Relaxed structures: Al3Sn on amorphous HfO2

The learned potential PET-MAD made the oxide and the electrode by melting and quenching. DFT then relaxed the atoms toward forces of 0.1 eV/Å.

A periodic stack of oxide and electrode (Al47Hf42O84Sn16), relaxed in r2SCAN:
189
Lattice="10.5 0 0 0 10.5 0 0 0 26.7446" pbc="T T T"
Hf 2.883 1.718 0.14
O 3.736 3.58 0.116
O 1.499 5.859 0.175
Hf 6.412 2.709 0.54
O 8.373 3.238 0.471
Hf 5.801 6.737 0.802
O 4.162 8.425 0.836
Hf 5.295 10.106 0.807
O 9.788 5.259 1.039
O 3.926 5.972 1.038
O 1.562 8.336 1.048
O 6.866 8.733 0.951
O 9.5 8.084 1.082
O 4.742 1.568 1.385
Hf 10.343 3.399 1.517
Hf 0.075 9.803 1.51
O 2.405 0.271 1.578
O 1.971 2.861 1.774
O 7.529 5.969 1.783
Hf 0.447 6.672 1.904
O 5.577 3.92 2.136
Hf 3.583 4.309 2.124
O 10.369 1.408 2.284
O 7.057 1.844 2.44
Hf 7.912 7.981 2.652
O 5.741 7.226 2.81
Hf 3.093 8.947 2.802
O 8.871 9.892 2.786
O 5.055 9.956 2.764
O 0.717 4.718 3.007
O 2.127 7.084 3.138
Hf 1.895 1.391 3.294
Hf 7.098 4.36 3.436
O 1.115 9.69 3.373
Hf 5.296 1.392 3.513
O 8.944 3.416 3.486
O 9.739 7.397 3.513
Hf 8.629 1.228 3.634
O 3.554 2.693 3.66
O 4.028 5.316 3.861
O 3.338 0.255 4.189
O 7.057 8.584 4.397
O 6.896 0.737 4.65
O 5.893 3.243 4.654
O 3.778 8.218 4.73
O 0.655 2.05 4.763
O 7.121 5.773 4.79
Hf 5.607 7.145 4.819
Hf 0.155 4.035 4.898
Hf 2.591 6.511 5.049
Hf 10.479 8.816 4.984
O 9.268 0.204 5.366
Hf 4.079 3.815 5.436
O 2.021 4.553 5.461
O 0.986 7.347 5.732
Hf 7.338 9.757 6.029
O 1.244 10.201 5.978
O 9.367 4.989 6.055
O 4.348 5.848 6.199
O 8.951 8.325 6.221
O 3.514 1.975 6.26
Hf 3.268 10.426 6.255
Al 0.066 1.139 6.351
O 5.301 10.134 6.415
O 6.505 7.678 6.7
Hf 8.353 6.53 6.92
Al 9.04 3.432 7.28
Al 4.401 5.328 8.031
Al 3.813 2.585 8.051
Al 5.365 0.082 8.219
Al 6.741 2.474 8.38
Al 5.975 7.673 8.487
Sn 3.152 8.182 8.521
Al 1.015 2.832 8.614
Al 0.239 7.825 8.673
Al 0.259 0.175 8.942
Al 6.973 5.044 9.141
Al 9.981 5.239 9.086
Sn 7.899 10.266 9.159
Al 2.906 0.435 9.365
Al 2.112 5.544 9.527
Al 8.273 7.453 9.901
Al 9.128 2.507 9.995
Sn 4.852 3.431 10.757
Al 5.168 0.4 10.928
Al 0.151 7.003 11.223
Al 3.394 8.493 11.357
Sn 1.861 3.293 11.557
Sn 8.709 4.868 11.726
Sn 5.455 6.223 11.75
Sn 1.631 0.089 12.062
Al 8.777 8.663 12.301
Sn 9.148 1.041 12.386
Al 2.466 6.126 12.396
Sn 5.948 9.017 12.723
Sn 6.251 2.03 13.055
Al 0.185 4.122 13.727
Al 0.052 6.937 13.827
Sn 3.515 1.313 13.971
Al 2.891 4.116 14.3
Sn 6.636 4.903 14.303
Al 10.207 9.811 14.494
Al 4.253 6.381 14.697
Sn 2.539 8.712 14.74
Al 8.156 7.872 14.9
Al 9.346 2.115 15.082
Al 5.563 8.748 15.461
Al 9.146 5.279 15.649
Al 6.798 2.405 16.324
Al 8.035 10.266 16.311
Al 1.083 3.622 16.358
Al 0.196 7.88 16.434
Al 0.86 0.823 16.482
Al 3.435 2.025 16.608
Al 4.787 4.335 16.636
Al 2.422 6.05 16.797
Al 5.395 0.196 17.299
Al 5.192 6.893 17.489
Al 8.089 7.261 17.583
Al 9.407 2.863 17.862
Al 7.127 4.688 18.086
Al 10.361 5.387 18.168
Al 2.713 10.393 18.236
Sn 9.684 0.085 18.572
Sn 2.719 7.695 19.001
Sn 7.07 1.532 19.099
Al 10.263 7.945 19.087
Al 5.541 8.906 19.283
O 2.568 0.833 19.791
O 6.94 4.885 19.866
Hf 0.999 2.138 20.347
O 6.84 8.209 20.36
O 1.545 4.004 20.672
Hf 7.944 6.548 20.729
O 9.828 7.656 20.803
O 5.092 9.882 20.771
Hf 0.838 5.931 21.201
O 9.855 1.946 21.261
O 4.35 2.825 21.25
Hf 3.844 0.827 21.397
Hf 6.046 3.991 21.508
O 9.403 5.316 21.602
O 2.855 5.811 21.895
O 8.557 9.958 21.906
O 2.073 1.828 22.128
O 6.607 5.811 22.117
Hf 6.578 9.257 22.099
O 2.792 9.471 22.279
O 7.574 3.221 22.445
Hf 8.48 1.37 22.542
Hf 2.813 3.788 22.486
O 6.437 0.763 22.621
O 0.987 7.43 22.691
O 7.985 7.678 22.736
O 5.103 7.852 22.836
Hf 9.88 8.69 22.86
Hf 3.075 7.522 22.958
O 4.762 4.411 23.196
O 0.865 4.591 23.162
Hf 9.092 4.433 23.342
O 4.11 0.876 23.48
O 0.347 10.476 23.603
O 9.645 2.611 23.878
Hf 6.527 6.878 24.022
Hf 2.436 10.4 24.039
O 7.459 5.073 24.433
O 8.287 0.589 24.526
O 2.783 3.333 24.545
O 6.523 9.175 24.531
Hf 5.864 0.772 24.599
O 2.785 5.951 24.713
O 9.483 8.455 24.762
O 2.714 8.562 24.791
O 9.824 5.222 25.109
Hf 10.18 1.223 25.187
Hf 4.604 4.457 25.181
Hf 1.258 4.636 25.199
O 5.762 2.671 25.272
O 4.981 6.629 25.475
O 1.588 0.723 25.711
O 4.166 0.328 25.918
Hf 8.124 9.217 25.917
O 7.481 7.115 25.973
O 0.547 2.958 26.347
Hf 8.259 5.276 26.438
Hf 2.882 7.248 26.396
O 6.756 0.619 26.564
O 6.209 4.753 26.645
O 9.555 0.07 26.723

A periodic stack of oxide and electrode (Al47Hf42O84Sn16), relaxed in r2SCAN:
189
Lattice="10.5 0 0 0 10.5 0 0 0 26.6819" pbc="T T T"
Hf 0.583 4.013 0.125
O 4.405 9.418 0.085
O 5.256 3.939 0.202
O 9.09 7.569 0.4
O 7.142 9.321 0.35
O 9.249 0.467 0.459
Hf 0.972 0.4 0.625
O 2.705 7.288 0.627
O 7.549 5.533 0.746
Hf 4.162 5.658 0.724
Hf 7.615 3.608 0.877
Hf 0.598 7.244 0.965
O 5.276 1.424 1.153
Hf 3.546 2.755 1.2
Hf 7.181 7.488 1.216
O 5.203 7.193 1.599
O 1.573 2.974 1.702
O 9.495 3.089 1.692
O 2.066 9.645 1.839
O 0.467 5.377 1.868
Hf 3.756 8.683 2.048
O 3.852 4.613 2.365
O 0.38 0.685 2.542
Hf 8.945 1.157 2.611
O 7.255 2.67 2.669
O 0.047 8.082 2.688
O 7.269 0.093 2.851
O 7.932 7.882 2.968
O 3.815 2.202 3.086
O 4.768 9.957 3.073
Hf 5.658 1.358 3.213
Hf 0.455 3.794 3.318
O 6.751 5.337 3.884
O 2.991 8.044 3.856
Hf 0.883 9.654 3.904
Hf 9.485 6.946 4.108
O 9.435 4.95 4.163
O 1.828 5.19 4.233
O 9.285 10.175 4.214
O 9.42 2.349 4.298
Hf 3.565 3.918 4.359
O 2.59 0.102 4.486
Hf 7.375 9.291 4.53
O 1.739 2.785 4.551
O 5.671 2.986 4.659
Hf 7.733 3.713 4.676
O 5.691 8.191 4.94
O 5.887 0.351 5.081
O 0.564 7.81 5.079
Hf 4.164 9.548 5.155
O 4.217 5.704 5.271
Hf 2.344 6.78 5.345
Hf 6.213 6.307 5.45
O 8.107 7.46 5.399
O 0.584 0.238 5.804
Hf 2.202 1.476 6.02
Hf 9.232 0.992 6.078
O 7.574 2.213 6.116
O 3.716 2.945 6.188
O 7.425 4.871 6.349
O 7.967 9.933 6.419
Hf 5.471 1.918 6.496
O 3.213 8.288 6.48
O 3.955 0.481 6.623
Sn 0.313 5.776 7.903
Sn 0.263 2.859 8.029
Al 7.722 5.038 8.117
Al 7.557 9.557 8.14
Al 3.131 8.315 8.279
Sn 3.421 5.488 8.482
Al 5.962 7.125 8.637
Sn 0.434 9.201 8.806
Al 8.747 7.312 9.049
Al 5.541 3.782 9.081
Sn 2.671 0.912 9.198
Al 6.521 1.305 9.267
Al 9.21 0.943 9.35
Al 5.083 9.577 9.451
Al 7.967 3.43 10.495
Al 3.253 3.259 10.593
Sn 1.381 5.708 10.73
Al 0.453 2.584 10.84
Sn 5.957 7.306 11.438
Al 7.266 10.051 11.394
Sn 1.828 8.653 11.613
Al 5.214 4.532 11.837
Al 10.041 10.453 11.829
Sn 9 7.452 11.883
Al 5.527 1.666 12.019
Al 2.426 1.058 12.212
Al 9.73 4.457 12.358
Al 4.562 9.633 12.429
Al 2.301 4.104 12.998
Al 3.673 6.884 13.148
Al 7.249 3.664 13.203
Al 8.065 1.002 13.575
Al 0.234 2.008 13.676
Al 0.662 7.108 13.831
Al 8.457 5.917 14.56
Al 3.284 0.308 14.806
Al 0.222 9.919 14.782
Sn 4.338 3.052 14.931
Al 0.285 4.469 15.017
Al 4.989 8.643 14.98
Sn 7.989 8.902 14.977
Al 6.05 0.605 15.448
Sn 5.716 5.88 15.416
Al 2.771 5.698 15.469
Al 2.335 8.504 15.649
Sn 7.716 2.93 16.05
Al 10.319 7.113 16.424
Al 0.39 2.087 16.494
Al 0.117 9.705 17.515
Sn 3.134 2.549 17.595
Al 6.462 9.261 17.594
Al 0.927 4.782 17.74
Al 8.65 5.211 17.722
Al 2.138 7.298 18.025
Sn 2.937 10.121 18.092
Al 5.993 1.299 18.196
Al 6.257 6.396 18.157
Al 3.734 5.173 18.326
Sn 8.96 1.33 18.475
Al 8.635 7.991 18.471
Al 6.487 3.805 18.869
Al 4.583 8.142 19.119
Al 9.899 3.627 19.681
O 1.552 7.47 19.726
O 3.35 5.257 20.214
O 8.994 7.791 20.211
O 0.763 0.435 20.506
O 3.8 2.379 20.48
Hf 0.374 8.975 20.513
Hf 1.446 5.688 20.631
O 6.243 3.874 20.714
O 0.941 3.407 20.803
O 4.56 7.819 20.93
Hf 5.146 5.71 20.98
Hf 2.067 1.708 21.167
O 9.203 4.238 21.247
Hf 5.478 1.749 21.318
O 7.603 1.546 21.706
O 0.332 7.169 21.942
O 5.793 10.275 21.865
O 1.945 9.132 22.033
O 6.957 5.966 22.098
Hf 8.799 7.175 22.181
Hf 3.988 9.32 22.207
O 9.533 9.344 22.163
O 3.571 0.859 22.511
Hf 7.611 3.926 22.479
O 1.797 5.071 22.517
Hf 7.729 10.297 22.671
Hf 0.199 3.775 22.882
O 4.422 5.746 22.896
O 7.211 8.275 22.921
O 5.892 2.856 22.99
O 1.369 2.066 23.077
O 9.135 5.385 23.439
O 9.017 2.728 23.567
Hf 0.691 8.81 23.663
Hf 5.973 6.812 23.891
O 4.645 8.486 23.896
Hf 2.7 5.276 24.296
O 1.926 7.265 24.409
O 9.5 7.78 24.355
Hf 2.795 1.452 24.479
O 3.619 3.397 24.451
O 6.811 4.789 24.462
O 9.985 10.448 24.485
O 2.356 9.903 24.557
O 7.516 0.063 24.715
O 1.002 4.183 24.672
O 4.841 1.198 24.926
Hf 5.561 3.195 24.914
Hf 9.112 1.71 25.268
Hf 8.766 5.912 25.42
O 4.349 6.405 25.394
O 7.149 7.253 25.466
Hf 3.317 8.305 25.466
Hf 8.894 9.186 25.838
O 0.472 2.017 25.97
O 9.046 3.87 26.028
O 7.138 2.192 26.079
O 0.152 5.949 26.14
Hf 5.898 0.267 26.356
O 0.542 9.061 26.417
O 2.746 1.325 26.599
O 2.635 4.566 26.593

A periodic stack of oxide and electrode (Al47Hf42O84Sn16), relaxed in r2SCAN:
189
Lattice="10.5 0 0 0 10.5 0 0 0 26.8408" pbc="T T T"
Hf 5.548 1.752 0.108
Hf 8.164 4.541 0.125
Hf 5.511 6.695 0.31
O 1.961 0.327 0.615
O 6.814 8.428 0.645
O 4.444 0.098 0.811
O 9.6 7.622 0.805
O 7.023 0.647 0.966
O 1.497 5.561 0.953
O 1.609 8.124 1.1
O 6.976 5.684 1.34
O 4.193 7.99 1.389
O 2.422 3.131 1.532
O 9.542 4.974 1.533
O 4.095 5.391 1.501
O 10.413 2.21 1.575
O 9.46 10.018 1.579
O 4.853 2.509 1.806
O 7.799 3.217 1.899
Hf 8.558 1.366 2.238
Hf 5.927 9.631 2.185
Hf 0.604 4.028 2.276
Hf 2.735 6.808 2.328
Hf 3.021 0.974 2.369
Hf 10.343 8.376 2.527
Hf 4.113 3.953 3.049
Hf 7.977 5.039 3.118
O 1.517 10.365 3.186
O 2.183 4.949 3.348
O 8.957 6.925 3.288
O 7.275 0.143 3.376
O 4.31 10.23 3.352
O 1.181 7.274 3.564
O 6.018 8.276 3.585
O 5.925 4.647 3.731
O 3.257 2.316 3.939
O 9.701 3.957 3.894
O 9.462 1.255 4.037
O 3.639 7.032 4.202
O 9.779 9.101 4.429
Hf 4.533 8.764 4.888
Hf 1 10.188 5.091
O 7.682 5.675 5.162
Hf 1.844 6.003 5.209
Hf 8.142 10.469 5.192
O 3.813 4.563 5.253
Hf 8.981 7.231 5.295
O 1.232 1.66 5.357
Hf 9.939 2.663 5.509
Hf 5.676 5.472 5.634
O 2.681 9.333 5.566
O 1.108 4.169 5.729
O 7.806 1.914 5.811
Hf 2.719 2.913 5.861
O 0.195 6.759 5.984
O 6.08 10.22 6.036
O 5.514 7.483 6.269
O 8.008 8.662 6.259
O 9.857 0.395 6.427
O 4.161 1.841 6.733
Hf 6.15 1.743 6.944
O 5.998 3.966 6.887
Al 6.488 8.746 7.247
Sn 2.48 6.551 8.084
Al 9.939 0.545 8.226
Sn 9.216 3.916 8.196
Al 3.787 1.758 8.572
Al 1.259 2.6 8.759
Al 5.992 4.05 8.76
Sn 2.042 10.079 8.778
Sn 7.707 6.5 9.044
Al 0.077 7.994 9.143
Al 5.662 10.465 9.263
Al 7.62 1.881 9.439
Al 3.367 4.258 9.538
Al 8.223 9.504 9.49
Sn 4.427 7.966 9.632
Al 0.65 5.294 9.814
Al 9.554 2.925 10.999
Al 2.092 1.61 11.201
Al 5.436 5.741 11.158
Al 2.455 9.213 11.545
Al 10.324 10.393 11.637
Al 4.672 0.726 11.658
Al 6.743 2.992 11.74
Al 8.317 5.762 11.673
Al 2.569 6.198 11.73
Al 0.093 7.642 11.908
Al 4.019 3.451 12.16
Sn 7.805 8.94 12.261
Al 0.277 4.862 12.467
Al 0.389 2.194 13.257
Sn 8.06 1.264 13.431
Al 6.639 4.983 13.537
Al 4.4 6.478 13.636
Sn 4.498 9.404 13.802
Al 2.51 4.364 14.239
Al 8.827 6.572 14.292
Al 1.137 6.882 14.351
Sn 1.411 9.898 14.552
Sn 4.327 1.946 14.85
Al 10.449 4.5 15.288
Al 6.301 7.325 15.586
Al 1.511 2.151 15.689
Al 4.997 4.72 15.697
Al 9.341 1.869 15.809
Sn 9.098 9.149 15.796
Al 6.297 10.081 15.925
Al 3.2 6.92 16.073
Al 7.814 4.937 16.285
Al 6.728 2.342 16.39
Sn 1.651 9.121 17.451
Sn 3.409 2.149 17.763
Sn 0.443 5.074 17.935
Sn 4.72 8.603 17.94
Al 8.316 0.818 18.212
Al 0.644 1.185 18.233
Sn 3.41 5.09 18.217
Al 6.067 5.948 18.157
Al 9.904 7.714 18.253
Al 5.632 0.745 18.581
Al 7.434 8.753 18.718
Al 8.432 5.484 18.932
Al 6.718 3.382 18.991
Al 9.479 3.007 19.147
O 10.441 7.777 20.013
O 1.069 1.065 20.07
O 4.981 0.667 20.366
Hf 0.912 9.475 20.539
O 2.951 9.583 20.602
O 6.95 8.744 20.675
Hf 2.957 1.316 20.825
O 3.312 3.228 20.829
O 6.218 3.464 20.842
O 8.786 5.507 20.83
O 9.865 3.012 20.949
Hf 4.777 8.986 21.11
Hf 7.061 6.751 21.156
O 5.034 6.903 21.242
Hf 3.679 5.099 21.289
O 9.684 10.204 21.303
O 1.88 5.714 21.527
Hf 0.112 6.528 21.605
O 7.802 1.497 21.669
Hf 8.089 3.708 21.779
Hf 5.832 1.749 21.945
Hf 10.261 1.512 22.241
O 8.674 7.666 22.321
O 1.591 0.378 22.352
O 0.984 8.243 22.354
Hf 8.062 9.665 22.372
O 6.026 10.185 22.526
O 3.937 1.521 22.765
O 7.149 5.443 22.936
O 3.896 8.814 23.02
O 4.357 4.706 23.111
O 1.226 2.802 23.282
O 10.011 5.636 23.325
O 9.154 3.015 23.432
O 6.585 2.875 23.511
O 8.995 0.44 23.628
Hf 2.03 9.309 23.696
O 7.229 8.572 24.24
Hf 8.434 6.781 24.251
Hf 2.698 1.78 24.372
Hf 5.766 4.55 24.413
Hf 5.373 9.491 24.42
Hf 0.197 4.084 24.559
O 1.138 0.477 24.849
Hf 8.066 1.812 24.829
O 3.531 10.392 25.019
O 6.308 0.65 25.205
O 1.648 5.362 25.314
O 9.611 8.114 25.252
O 1.868 8.219 25.393
O 6.992 5.94 25.551
O 4.059 2.716 25.663
O 9.523 5.559 25.736
O 4.743 8.173 25.791
O 1.513 2.891 25.851
O 9.444 3.001 25.905
O 4.54 5.324 25.907
O 9.089 0.524 26.142
O 6.798 3.22 26.054
Hf 0.584 6.922 26.356
Hf 0.41 1.309 26.627
Hf 2.893 4.333 26.667
Hf 8.543 9.138 26.767
Hf 3.122 9.183 26.809
